Relaxed surfaces of Zr3N2 (R-3c)

Miller indices refer to the conventional cell with roughly a = 5.7 Å, c = 15.7 Å. A slab's termination, or an adsorbate's site, needn't be the most stable one. Unless it was free, the lattice is the bulk crystal's, which may come from another functional.

A (01-12) slab (12 N and 18 Zr atoms), relaxed in RPBE:
30
Lattice="5.6842 0 0 0 6.212 0 0 0 26.0758" pbc="T T F"
Zr 3.892 1.614 7.668
Zr 4.635 4.72 7.668
N 0.029 2.651 8.05
N 2.813 5.757 8.05
Zr 0.984 0.742 8.789
Zr 1.858 3.848 8.789
N 2.832 1.932 9.571
N 0.011 5.038 9.571
Zr 4.749 3.024 10.259
Zr 3.778 6.13 10.259
Zr 1.925 2.1 11.667
Zr 0.917 5.206 11.667
N 2.826 0.068 12.303
N 0.016 3.174 12.303
Zr 4.69 1.263 13.038
Zr 3.836 4.369 13.038
N 2.826 2.459 13.773
N 0.016 5.565 13.773
Zr 1.925 0.427 14.409
Zr 0.917 3.533 14.409
Zr 3.778 2.609 15.817
Zr 4.749 5.715 15.817
N 2.832 0.595 16.505
N 0.011 3.701 16.505
Zr 0.984 1.785 17.287
Zr 1.858 4.891 17.287
N 2.813 2.982 18.026
N 0.029 6.088 18.026
Zr 3.892 0.912 18.407
Zr 4.635 4.018 18.407

A (01-12) slab with H added as an adsorbate (1 H, 24 N and 36 Zr atoms), relaxed in RPBE with the first 32 atoms held:
61
Lattice="5.6842 6.212 0 -5.6842 6.212 0 0 0 26.0758" pbc="T T F"
Zr -1.049 4.72 6.418
Zr -1.793 7.826 6.418
Zr 3.892 7.826 6.418
Zr -1.049 10.933 6.418
N 0.029 2.651 6.8
N -2.871 5.757 6.8
N 2.813 5.757 6.8
N 0.029 8.863 6.8
Zr 1.858 3.848 7.539
Zr -4.7 6.954 7.539
Zr 0.984 6.954 7.539
Zr 1.858 10.06 7.539
N 0.011 5.038 8.321
N -2.853 8.144 8.321
N 2.832 8.144 8.321
N 0.011 11.25 8.321
Zr -0.936 3.024 9.009
Zr -1.907 6.13 9.009
Zr 3.778 6.13 9.009
Zr -0.936 9.236 9.009
Zr 0.917 5.206 10.417
Zr -3.76 8.312 10.417
Zr 1.925 8.312 10.417
Zr 0.917 11.418 10.417
N 0.016 3.174 11.053
N -2.858 6.28 11.053
N 2.826 6.28 11.053
N 0.016 9.386 11.053
Zr -0.994 1.263 11.788
Zr -1.848 4.369 11.788
Zr 3.836 4.369 11.788
Zr -0.994 7.475 11.788
N 0.016 5.564 12.526
N -2.857 8.67 12.525
N 2.825 8.67 12.523
N 0.017 11.776 12.524
Zr 0.919 3.532 13.156
Zr -3.757 6.635 13.162
Zr 1.926 6.636 13.158
Zr 0.919 9.745 13.156
Zr -1.911 2.611 14.569
Zr -0.942 5.716 14.566
Zr 4.759 5.72 14.568
Zr -1.9 8.833 14.568
N 2.827 6.802 15.248
N 0.006 3.697 15.255
N -2.86 6.808 15.256
N 0.017 9.924 15.257
Zr 0.983 1.788 16.031
Zr 1.853 4.901 16.039
Zr 0.964 7.997 16.048
Zr -3.842 4.887 16.066
N 0.017 6.084 16.779
N -2.853 9.198 16.78
N 2.812 9.173 16.75
N 0.029 12.31 16.781
Zr -1.058 4.049 17.143
Zr 3.884 7.14 17.151
Zr -1.827 7.159 17.151
Zr -1.048 10.252 17.171
H -2.596 5.378 17.838
